Relaxed crystal structures

Na2CrH2F8 (C2/m), relaxed in r2SCAN+U:
{"group": "C2/m", "cell": {"a": 7.344, "b": 7.887, "c": 5.363, "beta": 115.08}, "sites": [["Na", "4g", 0, 0.2619, 0], ["Cr", "2c", 0, 0, 0.5], ["H", "4i", 0.3447, 0, 0.2766], ["F", "4i", 0.1419, 0, 0.2782], ["F", "4i", 0.458, 0, 0.23], ["F", "8j", 0.1607, 0.1618, 0.7234]]}

RbCr2F7 (Pmc21), relaxed in r2SCAN+U:
{"group": "Pmc2_1", "cell": {"a": 10.109, "b": 5.196, "c": 5.253}, "sites": [["Rb", "2b", 0.5, 0.7705, 0.01], ["Cr", "4c", 0.1842, 0.2504, -0.0029], ["F", "2a", 0, 0.1641, 0.9768], ["F", "4c", 0.3658, 0.3086, 0.0135], ["F", "4c", 0.2178, 0.9408, 0.1896], ["F", "4c", 0.1548, 0.4416, 0.3038]]}

Cr2(HF2)F5 (Aem2), relaxed in r2SCAN+U:
{"group": "Aem2", "cell": {"a": 5.106, "b": 17.438, "c": 5.278}, "sites": [["H", "4b", 0.5, 0, 0.015], ["Cr", "8d", 0.2484, 0.1439, -0.0014], ["F", "4c", 0.1585, 0.25, 0.9794], ["F", "8d", 0.317, 0.0364, 0.0171], ["F", "8d", 0.9401, 0.1256, 0.1931], ["F", "8d", 0.4422, 0.1618, 0.3032]]}

GaCr(HF2)F5 (Pc), relaxed in r2SCAN+U:
{"group": "Pc", "cell": {"a": 9.089, "b": 5.078, "c": 5.249, "beta": 107.12}, "sites": [["H", "2a", 0, 0.5028, 0.017], ["Cr", "2a", 0.2893, 0.2488, 0.1458], ["Ga", "2a", 0.7125, 0.2479, 0.3557], ["F", "2a", 0.5023, 0.1578, 0.2319], ["F", "2a", 0.0738, 0.3198, 0.0573], ["F", "2a", 0.2506, 0.9346, 0.3154], ["F", "2a", 0.3272, 0.4364, 0.475], ["F", "2a", 0.9258, 0.314, 0.4809], ["F", "2a", 0.748, 0.9446, 0.5721], ["F", "2a", 0.6773, 0.4473, 0.6374]]}

BeCrF5 (C2), relaxed in r2SCAN+U:
{"group": "C2", "cell": {"a": 9.067, "b": 4.895, "c": 8, "beta": 92.22}, "sites": [["Cr", "4c", 0.1654, 0, 0.1327], ["Be", "4c", 0.4961, 0.9683, 0.3196], ["F", "2a", 0, 0.1269, 0], ["F", "4c", 0.2704, 0.3121, 0.0606], ["F", "4c", 0.3348, 0.8888, 0.2648], ["F", "4c", 0.0946, 0.2073, 0.3152], ["F", "4c", 0.0566, 0.6865, 0.1997], ["F", "2b", 0, 0.5793, 0.5]]}

KMgCrF6 (R-3m), relaxed in r2SCAN+U:
{"group": "R-3m", "cell": {"a": 5.532, "c": 27.133}, "sites": [["K", "6c", 0, 0, 0.245], ["Mg", "6c", 0, 0, 0.1267], ["Cr", "6c", 0, 0, 0.3751], ["F", "9d", 0.5, 0, 0.5], ["F", "9e", 0.5, 0, 0], ["F", "18h", 0.1636, 0.8364, 0.5864]]}

NaMgCrF6 (C2), relaxed in r2SCAN+U:
{"group": "C2", "cell": {"a": 9.444, "b": 5.342, "c": 9.26, "beta": 109.12}, "sites": [["Na", "4c", 0.2858, 0, 0.2831], ["Mg", "4c", 0.6273, -0.0065, 0.3753], ["Cr", "4c", 0.8747, -0.005, 0.1229], ["F", "2a", 0, 0.0716, 0], ["F", "4c", 0.7519, 0.2954, 0.0472], ["F", "4c", 0.7462, 0.9155, 0.2359], ["F", "4c", 0.9944, 0.2037, 0.2775], ["F", "4c", 0.989, 0.7092, 0.2059], ["F", "2b", 0, 0.5507, 0.5], ["F", "4c", 0.7491, 0.2753, 0.466]]}

KZnCrF6 (R-3m), relaxed in r2SCAN+U:
{"group": "R-3m", "cell": {"a": 5.57, "c": 27.431}, "sites": [["K", "6c", 0, 0, 0.2446], ["Zn", "6c", 0, 0, 0.1256], ["Cr", "6c", 0, 0, 0.3742], ["F", "9d", 0.5, 0, 0.5], ["F", "9e", 0.5, 0, 0], ["F", "18h", 0.1621, 0.8379, 0.5874]]}

KMgCrF6 (R3m), relaxed in r2SCAN+U:
{"group": "R3m", "cell": {"a": 5.536, "c": 27.058}, "sites": [["K", "3a", 0, 0, 0], ["K", "3a", 0, 0, 0.249], ["Mg", "3a", 0, 0, 0.3754], ["Mg", "3a", 0, 0, 0.6246], ["Cr", "3a", 0, 0, 0.1218], ["Cr", "3a", 0, 0, 0.8699], ["F", "9b", 0.16, 0.84, 0.082], ["F", "9b", 0.1623, 0.8377, 0.3289], ["F", "9b", 0.1692, 0.8308, 0.8319], ["F", "9b", 0.1728, 0.8272, 0.579]]}

KMgCr2F9 (P3m1), relaxed in r2SCAN+U:
{"group": "P3m1", "cell": {"a": 5.483, "c": 6.726}, "sites": [["K", "1b", "1/3", "2/3", 0.165], ["Mg", "1a", 0, 0, -0.0073], ["Cr", "1c", "2/3", "1/3", 0.3393], ["Cr", "1b", "1/3", "2/3", 0.6718], ["F", "3d", 0.8303, 0.1697, 0.1757], ["F", "3d", 0.4977, 0.5023, 0.4988], ["F", "3d", 0.173, 0.827, 0.8359]]}
